Relaxed structures: CrY on amorphous HfO2

The learned potential PET-MAD made the oxide and the electrode by melting and quenching. DFT then relaxed the atoms toward forces of 0.1 eV/Å.

A periodic stack of oxide and electrode (Cr27Hf42O84Y27), relaxed in r2SCAN:
180
Lattice="10.5 0 0 0 10.5 0 0 0 25.4939" pbc="T T T"
O 9.935 0.175 0.059
O 6.461 5.047 0.118
O 2.047 5.944 0.144
O 4.173 3.755 0.24
Hf 3.195 1.915 0.338
O 8.598 3.551 0.539
O 1.749 8.512 0.65
Hf 6.614 3.019 0.714
Hf 5.805 10.365 0.709
O 4.594 8.718 0.847
Hf 6.134 7.057 0.91
O 10.245 5.506 1.028
O 7.357 8.965 1.063
O 4.251 6.308 1.241
Hf 0.004 3.537 1.428
O 5.008 1.704 1.479
O 2.412 0.512 1.616
O 7.875 6.43 1.725
Hf 1.117 6.88 1.732
Hf 0.411 10.002 1.734
O 2.121 3.135 1.801
O 10.039 8.135 1.929
Hf 3.745 4.617 2.223
O 0.025 1.619 2.267
O 5.793 4.011 2.407
O 7.451 2.279 2.679
O 5.782 10.317 2.77
O 1.906 5.497 3.033
O 5.923 7.712 3.012
O 8.932 10.113 2.957
O 2.469 7.946 3.132
Hf 8.229 8.127 3.079
Hf 4.248 9.018 3.103
O 9.51 3.928 3.29
Hf 2.101 1.568 3.401
Hf 5.567 1.746 3.556
Hf 7.451 4.283 3.679
O 1.089 10.214 3.723
Hf 9.053 1.429 3.811
O 3.701 2.923 3.773
O 4.397 5.582 3.999
O 3.748 0.364 4.161
O 7.594 6.128 4.31
O 9.671 7.835 4.556
O 0.796 2.318 4.734
Hf 2.719 6.666 4.732
O 7.12 1.048 4.861
O 5.982 3.545 4.939
O 4.252 8.347 5.022
Hf 0.077 4.196 5.068
Hf 5.814 6.91 5.107
O 7.28 8.467 5.274
Hf 0.472 9.184 5.4
O 9.616 0.403 5.49
O 2.031 4.795 5.539
Hf 3.998 4.006 5.684
O 1.517 7.522 6.031
Hf 3.829 0.044 6.306
O 3.933 2.042 6.347
O 9.836 5.572 6.332
O 4.245 6.046 6.339
Hf 7.847 10.187 6.35
Hf 8.648 7.188 6.463
O 1.786 10.244 6.642
Y 6.359 2.261 6.754
O 6.855 6.243 6.758
O 5.758 10.409 6.782
O 9.607 8.965 6.975
Y 0.22 1.624 7.149
Y 1.467 5.464 7.687
Y 8.721 4.303 8.046
Cr 3.59 2.541 8.369
Y 5.333 5.917 8.367
Cr 9.11 9.658 8.798
Y 2.024 9.72 8.941
Cr 8.224 1.382 8.991
Y 5.961 10.185 8.989
Cr 6.01 3.132 9.463
Cr 1.602 2.326 9.657
Cr 9.678 6.65 9.654
Cr 7.881 7.833 9.653
Cr 3.303 4.162 9.815
Cr 9.884 2.532 10.128
Cr 10.407 0.395 10.237
Cr 0.356 4.692 10.328
Cr 7.957 5.575 10.57
Cr 7.19 2.719 10.755
Y 2.432 6.664 10.77
Cr 10.082 8.695 11.032
Y 4.043 1.454 11.167
Cr 1.999 3.569 11.392
Y 5.468 8.038 11.563
Y 7.88 0.126 11.827
Cr 10.358 6.705 11.942
Y 5.334 4.702 11.966
Cr 8.174 7.266 12.001
Y 9.238 4.1 12.738
Y 0.759 1.279 12.837
Cr 9.496 9.052 13.215
Y 1.868 8.692 13.312
Cr 7.391 6.14 13.832
Y 1.679 5.415 13.873
Cr 9.695 7.05 14.124
Cr 4.608 7.027 14.24
Cr 7.122 8.149 14.189
Y 4.922 10.181 14.263
Y 6.943 2.438 14.393
Y 3.611 2.998 14.635
Cr 8.321 10.185 15.424
Cr 10.084 9.755 15.472
Cr 9.217 5.578 15.646
Cr 3.7 7.37 15.6
Cr 8.445 7.618 15.939
Y 10.163 2.479 16.032
Y 6.206 5.418 16.379
Y 2.343 0.205 16.457
Y 0.804 7.404 16.793
Y 2.374 4.744 17.258
Y 6.189 8.9 17.3
Y 5.268 1.857 17.457
Y 9.584 9.838 18.345
O 3.192 1.043 18.533
O 6.825 5.216 18.559
Hf 8.536 6.489 18.583
O 10.32 7.642 18.927
Hf 1.494 2.138 19.11
O 7.546 8.226 19.053
O 5.579 10.114 19.274
O 1.912 4.149 19.39
O 5.263 2.678 19.614
O 10.172 1.639 19.684
Hf 0.992 6.215 19.945
O 9.665 5.345 20.07
Hf 4.329 0.891 20.232
Hf 6.338 4.313 20.252
O 3.065 6.185 20.614
Hf 6.926 9.255 20.633
O 9.037 9.966 20.569
O 2.639 2.14 20.936
O 7.876 3.255 20.92
O 7.404 5.902 21.112
O 3.193 9.823 21.1
Hf 8.867 1.47 21.209
Hf 2.932 4.164 21.291
O 1.156 7.916 21.274
O 6.905 0.69 21.404
O 5.441 8.041 21.542
Hf 3.27 7.851 21.746
O 4.976 4.588 21.811
O 1.062 4.827 21.845
Hf 9.091 4.699 21.946
Hf 10.179 9 22.067
O 8.093 8.329 22.179
O 4.617 1.221 22.275
O 0.705 0.235 22.48
O 9.76 2.78 22.544
Hf 6.768 6.961 22.793
Hf 2.947 0.32 22.933
O 8.653 0.533 23.253
O 2.553 6.653 23.313
Hf 6.316 1.002 23.404
O 3.051 3.927 23.378
O 7.522 5.082 23.371
O 3.259 8.992 23.569
O 9.916 5.543 23.706
Hf 1.371 5.049 23.915
O 10.015 8.534 23.93
Hf 10.441 1.472 24.015
Hf 5.011 4.542 23.96
O 6.152 2.912 24.087
O 5.102 6.66 24.144
O 6.431 9.616 24.106
O 1.936 1.262 24.401
O 4.448 0.725 24.703
O 7.657 7.325 24.693
Hf 8.402 9.374 24.738
O 0.572 3.278 24.962
Hf 3.237 7.569 25.087
Hf 8.525 5.532 25.287
O 7.196 1.111 25.468

A periodic stack of oxide and electrode (Cr27Hf42O84Y27), relaxed in r2SCAN:
180
Lattice="10.5 0 0 0 10.5 0 0 0 25.2027" pbc="T T T"
O 5.964 4.117 0.044
O 1.494 8.707 0.018
Hf 1.182 0.193 0.052
O 2.83 1.362 0.224
Hf 1.012 3.756 0.195
O 3.103 4.081 0.252
O 0.52 5.711 0.336
O 4.568 9.329 0.255
O 9.561 0.443 0.436
Hf 7.988 3.616 0.723
Hf 4.546 5.47 0.688
O 7.281 9.129 0.73
O 8.216 5.572 0.764
O 3.16 7.005 0.857
O 9.544 7.791 0.883
O 5.588 1.397 1.268
O 9.954 2.986 1.359
Hf 3.728 2.546 1.611
O 5.722 6.936 1.618
Hf 0.993 7.35 1.605
Hf 7.714 7.335 1.827
O 0.961 0.398 2.168
O 1.85 3.139 2.208
Hf 4.373 8.417 2.224
O 4.585 4.39 2.409
Hf 9.648 1.266 2.482
O 7.734 2.691 2.49
O 2.421 8.725 2.474
O 8.081 0.194 3.111
O 1.022 5.861 3.077
Hf 6.298 1.298 3.231
O 5.177 9.987 3.162
O 0.039 8.227 3.26
O 4.313 2.109 3.516
O 7.833 5.585 3.539
O 7.485 8.126 3.647
Hf 1.171 3.958 3.912
Hf 1.418 9.704 3.904
O 9.928 2.599 4.048
O 4.217 7.82 4.155
Hf 4.744 4.039 4.424
O 10.173 0.093 4.592
O 6.497 2.948 4.643
Hf 8.359 3.89 4.567
O 2.871 4.639 4.803
Hf 0.21 6.827 4.831
O 2.933 0.009 4.999
Hf 8.27 9.599 4.967
O 6.606 0.355 5.119
O 10.199 4.841 5.129
Hf 7.091 6.669 5.185
Hf 4.865 9.524 5.234
O 5.256 5.795 5.261
O 1.617 8.248 5.375
O 1.391 2.696 5.597
Hf 3.188 6.686 5.638
O 9.03 7.703 5.753
O 6.495 8.45 6.074
Hf 10.143 1.518 6.19
O 7.787 5.067 6.164
O 8.377 2.558 6.333
O 4.53 3.059 6.3
Hf 3.01 1.611 6.427
O 4.771 0.484 6.72
Hf 6.278 1.918 6.693
O 3.914 8.328 6.721
O 8.842 10.408 6.826
Y 1.233 4.585 7.053
O 1.208 0.656 7.19
Y 2.085 9.176 7.68
Y 9.273 7.713 8.044
Y 8.254 4.134 8.174
Y 5.513 7.81 8.229
Y 4.439 4.035 8.482
Cr 4.58 0.68 8.68
Y 8.255 0.336 9.046
Y 1.548 1.903 9.272
Cr 6.068 1.983 9.576
Y 1.853 6.215 10.08
Cr 5.253 9.846 10.163
Cr 7.831 6.643 10.415
Cr 3.115 9.613 10.374
Cr 7.522 8.333 10.485
Cr 4.125 1.639 10.829
Cr 3.326 3.78 11.116
Y 0.085 9.177 11.283
Y 4.846 7.235 11.607
Y 6.245 4.163 11.705
Y 9.369 2.727 11.803
Cr 1.678 1.236 12.009
Cr 3.614 10.043 12.197
Cr 1.578 3.358 12.348
Y 6.583 0.455 12.4
Cr 2.293 7.905 12.742
Cr 3.089 5.16 12.805
Y 0.062 5.784 12.904
Cr 1.613 10.343 13.544
Y 7.964 7.582 13.6
Y 4.022 2.245 13.799
Y 9.397 0.468 14.3
Cr 2.636 6.543 14.302
Cr 1.156 2.313 14.372
Cr 8.132 4.563 14.398
Cr 0.99 8.447 14.435
Y 4.467 9.016 14.672
Cr 7.061 2.521 14.917
Y 5.417 5.461 14.943
Cr 9.644 3.534 14.965
Cr 2.005 4.323 14.971
Cr 6.491 1.01 15.513
Cr 7.363 9.264 15.812
Cr 9.434 8.787 16.001
Y 10.262 6.184 16.315
Y 1.76 0.072 16.415
Cr 0.847 3.233 16.481
Cr 7.171 7.124 16.556
Y 3.055 6.952 17.111
Y 3.898 3.013 17.39
Y 7.755 4.217 17.482
Y 8.868 0.76 17.688
O 8.62 6.212 17.956
Cr 8.464 8.216 17.975
Y 5.454 9.351 17.959
O 1.111 6.68 18.268
O 0.865 0.159 18.534
O 3.444 5.061 18.467
O 3.994 0.97 18.641
O 1.908 2.727 18.594
Hf 1.362 4.733 18.8
Hf 0.325 8.641 18.913
O 5.373 3.37 19.122
O 4.252 7.611 19.059
Hf 5.212 5.615 19.213
O 7.399 0.838 19.474
Hf 2.245 1.065 19.765
O 7.2 5.105 19.83
Hf 5.557 1.519 20.021
O 10.037 4.442 19.96
Hf 8.91 6.511 20.032
Hf 7.887 9.428 20.242
O 5.558 9.69 20.267
O 2.25 9.446 20.571
O 0.181 7.364 20.655
O 2.063 4.763 20.834
O 9.851 9.741 20.795
Hf 4.04 8.478 20.888
O 3.881 1.177 21.223
O 4.704 6.318 21.212
Hf 7.909 3.914 21.281
O 7.53 7.584 21.281
O 1.528 2.047 21.473
O 6.489 2.485 21.633
Hf 0.438 3.817 21.736
O 9.284 2.483 21.919
Hf 0.681 8.816 22.028
O 9.25 5.254 22.182
Hf 3.076 5.413 22.425
O 2.484 7.473 22.465
O 6.684 4.837 22.668
Hf 6.265 6.9 22.708
O 4.983 8.533 22.78
O 3.891 3.552 22.86
Hf 2.976 1.537 22.998
O 1.36 4.688 23.33
O 10.121 7.685 23.38
O 2.476 10.101 23.384
Hf 5.765 3.118 23.461
O 10.334 10.215 23.463
O 7.705 10.381 23.595
O 4.94 1.255 23.726
Hf 9.227 1.51 23.675
O 4.457 6.281 23.926
O 0.826 2.04 24.094
O 7.699 7.248 24.058
Hf 9.411 5.947 24.194
Hf 3.339 8.25 24.244
O 9.41 3.82 24.349
O 7.429 2.157 24.523
Hf 8.902 9.014 24.525
Hf 6.106 0.116 24.981

A periodic stack of oxide and electrode (Cr27Hf42O84Y27), relaxed in r2SCAN:
180
Lattice="10.5 0 0 0 10.5 0 0 0 26.0788" pbc="T T T"
Hf 5.852 1.636 0.062
Hf 3.671 9.335 0.121
Hf 8.563 9.759 0.132
O 10.073 8.299 0.442
Hf 5.787 6.867 0.451
O 2.323 0.446 0.742
O 1.79 5.561 1.145
O 7.125 8.632 1.123
O 7.522 0.895 1.179
O 7.301 5.589 1.229
O 4.835 0.264 1.344
O 1.976 8.314 1.381
O 4.496 5.478 1.494
O 0.313 2.31 1.636
O 5.702 2.883 1.678
O 9.764 4.747 1.656
O 4.654 8.163 1.763
O 9.718 10.328 1.845
O 2.987 2.901 2.173
Hf 3.109 6.877 2.331
Hf 1.17 4.029 2.422
Hf 0.217 8.696 2.411
Hf 6.159 9.624 2.648
Hf 3.052 0.877 2.708
Hf 8.85 1.427 2.714
Hf 4.785 3.954 3
Hf 8.25 5.259 2.992
O 9.011 7.178 3.022
O 1.623 10.033 3.294
O 8.546 3.289 3.529
O 2.908 5.046 3.47
O 0.997 7.109 3.569
O 7.6 0.151 3.726
O 6.233 5.298 3.767
O 4.484 10.356 3.782
O 6.072 8.23 4.116
O 0.563 4.377 4.307
O 3.412 7.446 4.401
O 10.027 1.378 4.458
O 2.373 1.611 4.517
O 10.024 9.278 4.55
O 4.821 2.909 4.774
Hf 9.673 7.335 4.918
O 8.581 5.519 5.101
Hf 1.979 6.048 5.07
Hf 1.117 0.147 5.228
Hf 4.416 9.012 5.329
Hf 9.663 3.198 5.439
Hf 6.593 6.585 5.354
Hf 8.441 10.386 5.732
O 7.984 1.897 5.933
Hf 3.066 2.962 6.027
O 8.09 7.939 6.103
O 6.169 10.197 6.124
Hf 5.958 1.779 6.23
O 2.649 9.631 6.211
O 3.1 5.001 6.3
O 0.42 6.542 6.263
O 0.963 2.76 6.454
O 5.21 7.546 6.583
O 10.212 0.043 6.784
O 3.95 1.348 6.861
O 6.702 5.391 6.98
Y 8.961 5.925 7.667
Y 4.564 5.648 7.895
Y 6.666 8.839 7.973
Cr 6.694 3.852 8.243
Cr 4.739 2.64 8.32
Y 3.314 10.479 8.407
Y 0.966 3.091 8.65
Y 9.768 10.391 8.933
Cr 8.526 3.521 9.651
Y 6.515 1.34 10.077
Cr 5.798 4.297 10.137
Cr 3.937 3.053 10.299
Cr 7.605 6.075 10.327
Cr 8.421 7.628 10.273
Y 10.437 5.183 11.011
Y 3.284 5.636 11.245
Cr 9.36 2.321 11.27
Y 5.593 8.005 11.253
Y 1.779 1.259 11.438
Cr 7.619 4.042 11.738
Y 0.827 8.383 12.01
Y 8.377 10.069 12.129
Cr 5.255 3.208 12.301
Cr 3.062 3.403 12.939
Y 4.714 0.365 13.202
Cr 9.306 3.699 13.196
Cr 5.345 5.173 13.21
Y 8.5 6.849 13.299
Cr 7.341 2.017 13.365
Cr 10.31 1.145 13.616
Cr 1.023 5.793 13.63
Cr 0.803 3.111 13.813
Cr 7.008 4.221 14.071
Y 3.621 7.684 14.121
Cr 2.599 1.946 14.335
Cr 1.724 10.074 14.278
Cr 4.957 2.706 14.711
Cr 10.352 9.444 14.681
Cr 8.84 2.158 14.913
Cr 0.894 7.097 14.877
Y 7.614 10.121 15.371
Y 2.859 4.661 15.64
Cr 6.6 2.199 15.893
Y 9.454 4.803 15.869
Y 6.217 6.921 15.922
Cr 6.064 4.275 15.997
Cr 1.96 9.066 16.265
Y 0.703 1.287 16.57
Y 4.282 0.276 16.787
Y 10.076 8.056 17.406
Y 3.185 7.148 18.171
Y 7.98 1.961 18.544
Y 5.274 4.157 18.65
O 1.21 1.447 18.871
O 3.816 0.351 19.044
Y 0.857 4.117 18.959
Hf 1.871 9.834 18.972
O 3.03 3.945 19.084
O 0.374 8.386 19.466
O 9.238 0.433 19.725
O 6.565 0.823 19.896
O 9.615 3.13 19.891
O 3.347 8.534 19.873
Hf 3.038 2.073 20.049
O 7.017 3.521 20.073
O 8.557 5.972 20.21
O 6.409 8.686 20.16
O 4.999 5.798 20.29
O 1.452 5.674 20.495
Hf 4.769 9.834 20.594
Hf 6.672 6.778 20.767
Hf 0.078 1.535 20.919
Hf 0.07 7.124 20.971
Hf 7.987 10.008 20.971
O 1.611 0.166 21.14
Hf 3.312 4.641 21.174
Hf 5.903 2.248 21.268
Hf 8.584 4.235 21.317
O 8.789 8.182 21.601
O 4.111 1.226 21.688
O 6.405 0.123 22.155
O 9.146 0.638 22.311
O 7.145 5.459 22.332
O 1.006 8.103 22.391
O 10.063 3.053 22.476
O 4.864 3.811 22.471
O 9.815 5.692 22.521
O 4.103 9.237 22.501
O 7.396 2.935 22.668
O 6.46 7.791 22.665
O 2.311 4.071 22.874
Hf 2.187 9.607 22.882
Hf 3.318 2.389 23.408
Hf 8.251 7.119 23.387
O 1.895 0.981 23.837
Hf 0.567 4.554 23.769
Hf 5.966 9.546 23.818
Hf 8.725 1.874 23.925
Hf 6.185 4.365 23.957
O 8.009 8.738 24.492
O 2.062 5.836 24.555
O 7.183 0.619 24.75
O 7.446 5.906 24.817
O 2.185 8.825 24.822
O 4.584 0.31 24.85
O 4.715 3.041 24.927
O 9.942 3.308 25.009
O 4.991 5.64 25
O 10.089 5.987 25.067
O 9.844 0.663 25.218
O 2.074 3.243 25.284
O 7.386 3.252 25.292
O 5.218 8.344 25.265
Hf 3.32 4.885 25.822
Hf 1.253 7.256 25.753
Hf 1.014 1.612 25.895
Hf 8.731 4.788 26.004
